Relaxed structures from a DFT study of SiPh(OMe)3 adsorbed on β-Si3N4(0001) with 6.0 NH2 and 6.0 NH per nm²

They can include metastable forms and reference structures, such as a clean host or a free molecule. Learned potentials proposed many of the starting structures, and made any amorphous part.

A slab (C9H59N69O3Si46), relaxed in r2SCAN+rVV10 with the first 60 atoms held:
186
Lattice="13.1581 0 0 -6.5791 11.3953 0 0 0 33" pbc="T T F"
H 10.907 0.976 5
H 6.859 1.361 5
H 1.971 1.461 5
H 4.328 4.775 5
H 0.28 5.159 5
H 8.55 5.26 5
H -2.251 8.573 5
H 6.859 8.957 5
H 1.971 9.058 5
H 4.546 1.866 5.36
H -0.657 2.727 5.36
H 9.268 3.005 5.359
H -2.033 5.664 5.36
H 5.922 6.525 5.36
H 2.689 6.803 5.359
H 4.546 9.463 5.36
H -0.657 10.323 5.36
H -3.89 10.602 5.359
N 8.772 0 6.197
Si 10.487 0.212 6.197
Si 7.731 1.379 6.197
Si 1.52 2.207 6.197
N -0.203 2.392 6.197
N 4.609 2.426 6.197
N 8.752 2.779 6.197
N 2.193 3.798 6.197
Si 3.908 4.011 6.197
Si 1.152 5.177 6.197
Si 8.099 6.006 6.197
N -1.97 6.225 6.197
N 6.376 6.191 6.197
N 2.173 6.577 6.197
N -4.386 7.597 6.197
Si -2.672 7.809 6.197
Si 7.731 8.975 6.197
Si 1.52 9.804 6.197
N -0.203 9.989 6.197
N 4.609 10.023 6.197
N -4.406 10.375 6.197
N 4.386 0 7.649
N 10.985 1.02 7.649
N 1.97 1.372 7.649
N 6.782 1.406 7.649
Si 5.059 1.591 7.649
Si -1.152 2.42 7.649
Si 9.251 3.586 7.649
N -2.193 3.799 7.649
N 4.406 4.818 7.649
N 0.203 5.205 7.649
N 8.549 5.171 7.649
Si -1.52 5.389 7.649
Si 5.427 6.218 7.649
Si 2.672 7.384 7.649
N 4.386 7.597 7.649
N -2.173 8.617 7.649
N 1.97 8.969 7.649
N 6.782 9.003 7.649
Si 5.059 9.188 7.649
Si -1.152 10.017 7.649
Si -3.908 11.183 7.649
N 8.772 0 9.133
Si 10.494 0.201 9.103
Si 7.738 1.391 9.102
Si 1.505 2.208 9.103
N -0.22 2.393 9.095
N 4.617 2.413 9.094
N 8.761 2.792 9.095
N 2.193 3.799 9.129
Si 3.913 3.998 9.101
Si 1.159 5.189 9.103
Si 8.085 6.007 9.102
N -1.961 6.211 9.095
N 6.361 6.191 9.094
N 2.181 6.591 9.095
N -4.386 7.597 9.132
Si -2.665 7.797 9.102
Si 7.738 8.988 9.102
Si 1.506 9.804 9.102
N -0.219 9.988 9.095
N 4.617 10.01 9.095
N -4.4 10.389 9.094
N 4.382 0 10.646
N 10.991 1.002 10.559
N 1.948 1.378 10.556
N 6.794 1.421 10.556
Si 5.073 1.586 10.553
Si -1.161 2.409 10.559
Si 9.248 3.603 10.556
N -2.191 3.8 10.65
N 4.414 4.799 10.554
N 0.218 5.222 10.559
N 8.531 5.175 10.557
Si -1.502 5.387 10.558
Si 5.416 6.205 10.556
Si 2.669 7.399 10.557
N 4.387 7.597 10.648
N -2.169 8.599 10.557
N 1.951 8.973 10.558
N 6.794 9.016 10.556
Si 5.075 9.183 10.556
Si -1.167 10.007 10.554
Si -3.917 11.201 10.556
N -0.157 2.421 11.943
N 4.562 2.446 11.937
N 8.757 2.725 11.938
N 6.421 6.22 11.937
N -2.022 6.251 11.938
N 2.185 6.523 11.941
N -0.162 10.027 11.936
N 4.558 10.047 11.939
N -4.408 10.32 11.935
Si 10.476 0.226 12.021
Si 7.724 1.366 12.017
Si 1.539 2.208 12.026
Si 3.901 4.021 12.017
Si 1.149 5.161 12.024
Si 8.115 6.007 12.02
Si -2.684 7.825 12.02
Si 7.722 8.959 12.018
Si 1.532 9.811 12.014
N 8.771 0.002 12.186
N 2.197 3.798 12.177
N 8.77 7.596 12.187
H 4.125 1.812 12.606
H 9.512 2.682 12.621
H -0.492 3.104 12.623
H -2.433 5.618 12.623
H 2.952 6.46 12.613
H 6.077 6.891 12.623
H 4.148 9.413 12.623
H -3.659 10.289 12.625
H -0.503 10.704 12.617
N 10.922 1.123 13.432
N 6.721 1.309 13.428
N 2.101 1.379 13.424
N 4.342 4.916 13.421
N 0.152 5.111 13.43
N 8.67 5.174 13.432
N -2.24 8.726 13.428
N 6.72 8.891 13.427
N 2.067 8.969 13.432
H 6.056 2.063 13.53
H -0.521 5.857 13.535
H 1.753 8.009 13.503
H 1.789 0.436 13.593
H 11.904 1.329 13.551
H 8.35 4.223 13.556
H 5.315 5.144 13.566
H -1.257 8.925 13.554
H 6.07 9.649 13.574
H 10.508 0.779 14.288
H 7.233 1.151 14.286
H 2.194 1.926 14.271
H 3.902 4.594 14.272
H 0.646 4.937 14.297
H 8.574 5.707 14.286
H -2.658 8.386 14.283
H 7.21 8.644 14.275
H 1.87 9.476 14.286
H 3.916 8.465 15.156
H 4.376 1.434 15.267
H 2.351 6.589 15.386
H 0.25 2.657 15.476
O 3.051 2.845 15.914
H 5.129 2.926 15.875
C 4.134 7.674 15.864
C 4.318 2.206 16.035
H -0.945 3.864 15.979
C 3.255 6.606 15.987
C -0.02 3.366 16.263
O 0.992 4.368 16.408
H 5.986 8.535 16.524
C 5.301 7.7 16.618
Si 2.497 4.009 16.917
C 3.531 5.538 16.851
H 4.429 1.75 17.021
H -0.166 2.826 17.202
C 5.593 6.657 17.49
C 4.717 5.584 17.6
H 6.502 6.677 18.079
H 4.956 4.77 18.278
O 2.533 3.349 18.412
H 1.041 4.109 19.641
C 2.132 4.063 19.574
H 2.526 5.085 19.575
H 2.517 3.536 20.447

A slab (C9H59N69O3Si46), relaxed in r2SCAN+rVV10 with the first 60 atoms held:
186
Lattice="13.1581 0 0 -6.5791 11.3953 0 0 0 33" pbc="T T F"
H 10.907 0.976 5
H 6.859 1.361 5
H 1.971 1.461 5
H 4.328 4.775 5
H 0.28 5.159 5
H 8.55 5.26 5
H -2.251 8.573 5
H 6.859 8.957 5
H 1.971 9.058 5
H 4.546 1.866 5.36
H -0.657 2.727 5.36
H 9.268 3.005 5.359
H -2.033 5.664 5.36
H 5.922 6.525 5.36
H 2.689 6.803 5.359
H 4.546 9.463 5.36
H -0.657 10.323 5.36
H -3.89 10.602 5.359
N 8.772 0 6.197
Si 10.487 0.212 6.197
Si 7.731 1.379 6.197
Si 1.52 2.207 6.197
N -0.203 2.392 6.197
N 4.609 2.426 6.197
N 8.752 2.779 6.197
N 2.193 3.798 6.197
Si 3.908 4.011 6.197
Si 1.152 5.177 6.197
Si 8.099 6.006 6.197
N -1.97 6.225 6.197
N 6.376 6.191 6.197
N 2.173 6.577 6.197
N -4.386 7.597 6.197
Si -2.672 7.809 6.197
Si 7.731 8.975 6.197
Si 1.52 9.804 6.197
N -0.203 9.989 6.197
N 4.609 10.023 6.197
N -4.406 10.375 6.197
N 4.386 0 7.649
N 10.985 1.02 7.649
N 1.97 1.372 7.649
N 6.782 1.406 7.649
Si 5.059 1.591 7.649
Si -1.152 2.42 7.649
Si 9.251 3.586 7.649
N -2.193 3.799 7.649
N 4.406 4.818 7.649
N 0.203 5.205 7.649
N 8.549 5.171 7.649
Si -1.52 5.389 7.649
Si 5.427 6.218 7.649
Si 2.672 7.384 7.649
N 4.386 7.597 7.649
N -2.173 8.617 7.649
N 1.97 8.969 7.649
N 6.782 9.003 7.649
Si 5.059 9.188 7.649
Si -1.152 10.017 7.649
Si -3.908 11.183 7.649
N 8.771 0 9.132
Si 10.492 0.201 9.102
Si 7.737 1.391 9.103
Si 1.506 2.209 9.101
N -0.219 2.392 9.095
N 4.618 2.413 9.096
N 8.759 2.792 9.095
N 2.194 3.799 9.128
Si 3.915 3.999 9.103
Si 1.16 5.189 9.101
Si 8.085 6.006 9.102
N -1.963 6.211 9.095
N 6.36 6.191 9.095
N 2.181 6.591 9.095
N -4.386 7.596 9.133
Si -2.665 7.797 9.101
Si 7.738 8.987 9.102
Si 1.506 9.804 9.103
N -0.219 9.989 9.095
N 4.617 10.011 9.095
N -4.397 10.388 9.095
N 10.988 1.003 10.557
N 1.951 1.375 10.552
N 6.794 1.422 10.559
Si 5.073 1.589 10.559
Si -1.163 2.408 10.557
Si 9.247 3.602 10.556
N -2.193 3.798 10.648
N 4.413 4.802 10.557
N 0.216 5.217 10.553
N 8.529 5.174 10.558
Si -1.502 5.384 10.555
Si 5.415 6.208 10.556
Si 2.667 7.399 10.559
N 4.386 7.598 10.649
N -2.168 8.6 10.556
N 1.951 8.973 10.558
N 6.795 9.018 10.558
Si 5.075 9.185 10.557
Si -1.163 10.006 10.556
Si -3.912 11.199 10.555
N 4.387 0.001 10.65
N -0.161 2.412 11.94
N 4.559 2.452 11.942
N 8.757 2.725 11.94
N -2.016 6.25 11.936
N 6.423 6.231 11.938
N 2.173 6.522 11.939
N -0.159 10.018 11.94
N 4.563 10.049 11.94
N -4.403 10.322 11.936
Si 10.477 0.227 12.02
Si 7.723 1.365 12.021
Si 1.535 2.206 12.015
Si 3.894 4.028 12.022
Si 1.145 5.158 12.015
Si 8.116 6.009 12.019
Si -2.682 7.821 12.015
Si 7.726 8.962 12.02
Si 1.537 9.807 12.021
N 8.772 0.001 12.186
N 2.19 3.794 12.171
N -4.386 7.598 12.186
H 4.133 1.822 12.621
H 9.518 2.674 12.618
H -0.499 3.086 12.627
H -2.42 5.617 12.625
H 2.927 6.465 12.625
H 6.091 6.923 12.61
H 4.145 9.416 12.621
H -3.656 10.292 12.629
H -0.495 10.701 12.618
N 10.915 1.122 13.436
N 6.723 1.297 13.429
N 2.096 1.376 13.422
N 4.333 4.935 13.424
N 0.146 5.083 13.422
N 8.674 5.173 13.428
N -2.23 8.713 13.43
N 6.726 8.897 13.43
N 2.097 8.976 13.429
H 8.379 4.213 13.54
H 5.308 5.197 13.472
H -1.241 8.897 13.541
H 1.737 0.442 13.57
H 11.896 1.317 13.582
H 6.038 2.029 13.562
H -0.496 5.843 13.591
H 1.802 8.019 13.561
H 6.06 9.645 13.562
H 10.482 0.773 14.28
H 7.218 1.095 14.286
H 2.011 1.926 14.268
H 4.046 4.489 14.289
H 0.645 4.813 14.259
H 8.582 5.695 14.288
H -2.628 8.336 14.279
H 7.224 8.687 14.284
H 2.038 9.507 14.287
H 4.078 0.247 14.813
H 6.435 4.002 15.146
H -1.056 10.732 15.276
C -2.022 11.092 15.629
H -2.645 10.233 15.889
O 4.797 3.115 15.991
C 6.149 3.552 16.098
H 11.63 2.149 16.282
H 6.824 2.716 16.308
H -0.232 4.245 16.292
C -0.454 2.117 16.428
C 0.278 3.299 16.425
C 0.193 0.902 16.614
C 1.658 3.263 16.587
H 2.223 4.19 16.569
H 6.205 11.373 16.618
O 4.757 0.501 16.791
C 1.572 0.871 16.792
C 2.332 2.047 16.77
H 6.246 4.29 16.897
H -4.512 11.312 16.937
Si 4.17 2.004 17.008
O 4.632 2.446 18.508
H 4.81 0.685 19.599
C 4.334 1.667 19.658
H 3.254 1.532 19.773
H 4.714 2.197 20.531

A slab (C9H59N69O3Si46), relaxed in r2SCAN+rVV10 with the first 60 atoms held:
186
Lattice="13.1581 0 0 -6.5791 11.3953 0 0 0 33" pbc="T T F"
H 10.907 0.976 5
H 6.859 1.361 5
H 1.971 1.461 5
H 4.328 4.775 5
H 0.28 5.159 5
H 8.55 5.26 5
H -2.251 8.573 5
H 6.859 8.957 5
H 1.971 9.058 5
H 4.546 1.866 5.36
H -0.657 2.727 5.36
H 9.268 3.005 5.359
H -2.033 5.664 5.36
H 5.922 6.525 5.36
H 2.689 6.803 5.359
H 4.546 9.463 5.36
H -0.657 10.323 5.36
H -3.89 10.602 5.359
N 8.772 0 6.197
Si 10.487 0.212 6.197
Si 7.731 1.379 6.197
Si 1.52 2.207 6.197
N -0.203 2.392 6.197
N 4.609 2.426 6.197
N 8.752 2.779 6.197
N 2.193 3.798 6.197
Si 3.908 4.011 6.197
Si 1.152 5.177 6.197
Si 8.099 6.006 6.197
N -1.97 6.225 6.197
N 6.376 6.191 6.197
N 2.173 6.577 6.197
N -4.386 7.597 6.197
Si -2.672 7.809 6.197
Si 7.731 8.975 6.197
Si 1.52 9.804 6.197
N -0.203 9.989 6.197
N 4.609 10.023 6.197
N -4.406 10.375 6.197
N 4.386 0 7.649
N 10.985 1.02 7.649
N 1.97 1.372 7.649
N 6.782 1.406 7.649
Si 5.059 1.591 7.649
Si -1.152 2.42 7.649
Si 9.251 3.586 7.649
N -2.193 3.799 7.649
N 4.406 4.818 7.649
N 0.203 5.205 7.649
N 8.549 5.171 7.649
Si -1.52 5.389 7.649
Si 5.427 6.218 7.649
Si 2.672 7.384 7.649
N 4.386 7.597 7.649
N -2.173 8.617 7.649
N 1.97 8.969 7.649
N 6.782 9.003 7.649
Si 5.059 9.188 7.649
Si -1.152 10.017 7.649
Si -3.908 11.183 7.649
N 8.772 0 9.132
Si 10.493 0.201 9.102
Si 7.738 1.391 9.102
Si 1.506 2.208 9.103
N -0.22 2.391 9.096
N 4.617 2.413 9.094
N 8.76 2.792 9.096
N 2.193 3.798 9.127
Si 3.913 3.998 9.101
Si 1.159 5.189 9.101
Si 8.085 6.007 9.102
N -1.963 6.211 9.095
N 6.361 6.19 9.094
N 2.182 6.591 9.094
N -4.387 7.597 9.132
Si -2.665 7.797 9.102
Si 7.738 8.988 9.103
Si 1.505 9.805 9.102
N -0.22 9.989 9.096
N 4.617 10.01 9.095
N -4.4 10.39 9.096
N 4.383 0 10.649
N 10.989 1.003 10.558
N 1.949 1.377 10.558
N 6.795 1.421 10.557
Si 5.074 1.586 10.556
Si -1.162 2.408 10.558
Si 9.249 3.603 10.557
N -2.191 3.799 10.65
N 4.412 4.8 10.553
N 0.217 5.222 10.552
N 8.531 5.175 10.557
Si -1.502 5.387 10.557
Si 5.415 6.205 10.555
Si 2.668 7.4 10.556
N 4.386 7.596 10.648
N -2.171 8.601 10.557
N 1.952 8.973 10.557
N 6.794 9.017 10.557
Si 5.075 9.182 10.555
Si -1.166 10.006 10.556
Si -3.916 11.2 10.559
N -0.161 2.413 11.945
N 4.56 2.45 11.937
N 8.757 2.725 11.94
N 6.421 6.218 11.937
N -2.021 6.253 11.935
N 2.176 6.526 11.938
N -0.16 10.019 11.938
N 4.557 10.045 11.938
N -4.411 10.326 11.942
Si 10.475 0.224 12.017
Si 7.725 1.364 12.018
Si 1.536 2.21 12.025
Si 3.895 4.024 12.014
Si 1.144 5.163 12.018
Si 8.115 6.009 12.017
Si -2.684 7.825 12.02
Si 7.721 8.961 12.021
Si 1.534 9.807 12.017
N 8.771 0 12.185
N 2.191 3.8 12.169
N 8.769 7.599 12.186
H 4.127 1.817 12.61
H 9.51 2.685 12.626
H -0.497 3.101 12.62
H -2.415 5.621 12.63
H 2.935 6.472 12.618
H 6.078 6.89 12.622
H 4.142 9.412 12.62
H -3.662 10.294 12.632
H -0.502 10.692 12.623
N 10.921 1.111 13.438
N 6.721 1.306 13.428
N 2.104 1.402 13.44
N 4.335 4.916 13.425
N 0.143 5.096 13.409
N 8.666 5.177 13.433
N -2.24 8.721 13.433
N 6.717 8.89 13.431
N 2.085 8.968 13.429
H 11.906 1.316 13.546
H 6.055 2.059 13.535
H 1.754 8.018 13.533
H 1.783 0.464 13.625
H 8.341 4.229 13.561
H 5.319 5.105 13.561
H -0.529 5.825 13.587
H -1.256 8.913 13.562
H 6.054 9.641 13.56
H 10.536 0.711 14.283
H 7.226 1.135 14.287
H 2.128 1.978 14.274
H 3.902 4.55 14.264
H 0.554 4.739 14.259
H 8.563 5.72 14.28
H -2.66 8.373 14.284
H 7.221 8.693 14.284
H 1.962 9.494 14.285
H 4.306 1.744 15.228
H 2.183 6.462 15.2
H 3.893 6.915 15.27
H 11.153 2.705 15.683
H 5.133 3.192 15.847
O 3.05 3.2 15.918
C 2.997 6.756 15.871
C 4.296 2.506 16.008
H 0.418 2.442 16.065
C -1.429 3.528 16.088
H 10.044 4.851 16.175
C -0.062 3.388 16.297
C -2.051 4.741 16.356
H 2.724 7.691 16.366
C 0.711 4.46 16.766
C -1.309 5.811 16.841
O 3.251 5.768 16.865
H 4.402 2.034 16.986
Si 2.541 4.308 17.008
C 0.059 5.67 17.041
H -1.792 6.758 17.054
H 0.631 6.518 17.403
O 2.993 3.74 18.466
H 3.331 5.454 19.594
C 2.832 4.484 19.665
H 1.771 4.643 19.886
H 3.276 3.913 20.479

A slab (C9H59N69O3Si46), relaxed in r2SCAN+rVV10 with the first 60 atoms held:
186
Lattice="13.1581 0 0 -6.5791 11.3953 0 0 0 33" pbc="T T F"
H 10.907 0.976 5
H 6.859 1.361 5
H 1.971 1.461 5
H 4.328 4.775 5
H 0.28 5.159 5
H 8.55 5.26 5
H -2.251 8.573 5
H 6.859 8.957 5
H 1.971 9.058 5
H 4.546 1.866 5.36
H -0.657 2.727 5.36
H 9.268 3.005 5.359
H -2.033 5.664 5.36
H 5.922 6.525 5.36
H 2.689 6.803 5.359
H 4.546 9.463 5.36
H -0.657 10.323 5.36
H -3.89 10.602 5.359
N 8.772 0 6.197
Si 10.487 0.212 6.197
Si 7.731 1.379 6.197
Si 1.52 2.207 6.197
N -0.203 2.392 6.197
N 4.609 2.426 6.197
N 8.752 2.779 6.197
N 2.193 3.798 6.197
Si 3.908 4.011 6.197
Si 1.152 5.177 6.197
Si 8.099 6.006 6.197
N -1.97 6.225 6.197
N 6.376 6.191 6.197
N 2.173 6.577 6.197
N -4.386 7.597 6.197
Si -2.672 7.809 6.197
Si 7.731 8.975 6.197
Si 1.52 9.804 6.197
N -0.203 9.989 6.197
N 4.609 10.023 6.197
N -4.406 10.375 6.197
N 4.386 0 7.649
N 10.985 1.02 7.649
N 1.97 1.372 7.649
N 6.782 1.406 7.649
Si 5.059 1.591 7.649
Si -1.152 2.42 7.649
Si 9.251 3.586 7.649
N -2.193 3.799 7.649
N 4.406 4.818 7.649
N 0.203 5.205 7.649
N 8.549 5.171 7.649
Si -1.52 5.389 7.649
Si 5.427 6.218 7.649
Si 2.672 7.384 7.649
N 4.386 7.597 7.649
N -2.173 8.617 7.649
N 1.97 8.969 7.649
N 6.782 9.003 7.649
Si 5.059 9.188 7.649
Si -1.152 10.017 7.649
Si -3.908 11.183 7.649
N 8.772 -0.001 9.131
Si 10.492 0.2 9.103
Si 7.738 1.39 9.103
Si 1.505 2.207 9.102
N -0.22 2.39 9.096
N 4.617 2.412 9.095
N 8.761 2.791 9.093
N 2.193 3.797 9.132
Si 3.914 3.998 9.102
Si 1.159 5.188 9.101
Si 8.085 6.007 9.101
N -1.962 6.212 9.095
N 6.36 6.191 9.095
N 2.181 6.59 9.094
N -4.387 7.598 9.129
Si -2.666 7.798 9.101
Si 7.737 8.988 9.103
Si 1.506 9.805 9.103
N -0.219 9.989 9.095
N 4.617 10.01 9.096
N -4.399 10.39 9.096
N 10.987 1.001 10.56
N 1.95 1.375 10.558
N 6.797 1.421 10.556
Si 5.079 1.587 10.557
Si -1.167 2.406 10.558
Si 9.246 3.602 10.554
N -2.193 3.798 10.648
N 4.409 4.803 10.555
N 0.215 5.217 10.555
N 8.532 5.175 10.553
Si -1.505 5.385 10.556
Si 5.416 6.207 10.556
Si 2.668 7.4 10.555
N 4.387 7.597 10.649
N -2.17 8.6 10.555
N 1.95 8.972 10.558
N 6.794 9.017 10.558
Si 5.074 9.185 10.559
Si -1.165 10.005 10.556
Si -3.913 11.198 10.558
N 4.385 0.001 10.653
N -0.16 2.42 11.94
N 4.558 2.457 11.933
N 8.75 2.727 11.933
N 6.421 6.213 11.938
N -2.013 6.25 11.94
N 2.18 6.518 11.935
N -0.162 10.014 11.938
N 4.558 10.048 11.943
N -4.406 10.321 11.942
Si 10.469 0.226 12.023
Si 7.723 1.365 12.027
Si 1.534 2.21 12.018
Si 3.896 4.028 12.017
Si 1.146 5.16 12.013
Si 8.116 6.004 12.016
Si -2.681 7.822 12.018
Si 7.724 8.956 12.02
Si 1.533 9.801 12.023
N 2.192 3.798 12.184
N 8.772 7.593 12.176
N 2.186 11.391 12.189
H 4.143 1.827 12.617
H 9.491 2.704 12.631
H -0.503 3.093 12.625
H -2.431 5.618 12.622
H 2.938 6.471 12.615
H 6.083 6.89 12.622
H 4.143 9.417 12.628
H -3.644 10.26 12.618
H -0.51 10.679 12.627
N 10.911 1.127 13.433
N 6.736 1.331 13.425
N 2.088 1.375 13.432
N 4.335 4.927 13.427
N 0.149 5.1 13.428
N 8.679 5.176 13.424
N -2.258 8.725 13.428
N 6.728 8.882 13.431
N 2.077 8.956 13.43
H 1.765 0.424 13.546
H -0.511 5.857 13.545
H 1.771 7.995 13.507
H 11.893 1.315 13.575
H 6.061 2.058 13.597
H 8.344 4.239 13.594
H 5.315 5.133 13.561
H -1.28 8.934 13.578
H 6.059 9.626 13.574
H 7.025 0.838 14.255
H 10.464 0.807 14.281
H 1.975 1.907 14.284
H 3.903 4.603 14.281
H 0.677 4.94 14.276
H 8.685 5.736 14.265
H -2.676 8.364 14.276
H 7.227 8.658 14.281
H 1.887 9.45 14.293
H 4.503 0.296 14.366
C -2.033 11.367 15.404
H -2.856 10.666 15.574
O -0.767 10.745 15.624
H -1.44 4.956 15.665
H 0.013 6.951 15.864
H 1.997 11.009 16.011
H 4.433 0.835 16.065
C -1.821 5.865 16.115
C -1.011 6.989 16.223
H 9.393 5.032 16.484
C -3.137 5.911 16.565
H 3.075 9.722 16.595
C -1.497 8.178 16.781
O 1.087 9.292 16.769
C 2.14 10.248 16.786
Si -0.482 9.724 16.859
C -3.642 7.083 17.119
C -2.826 8.204 17.227
H 8.492 7.12 17.471
H -3.227 9.11 17.671
H 2.199 10.749 17.756
O -0.83 10.561 18.222
C -0.689 9.991 19.516
H -1.348 9.127 19.643
H 0.342 9.672 19.698
H -0.956 10.75 20.251
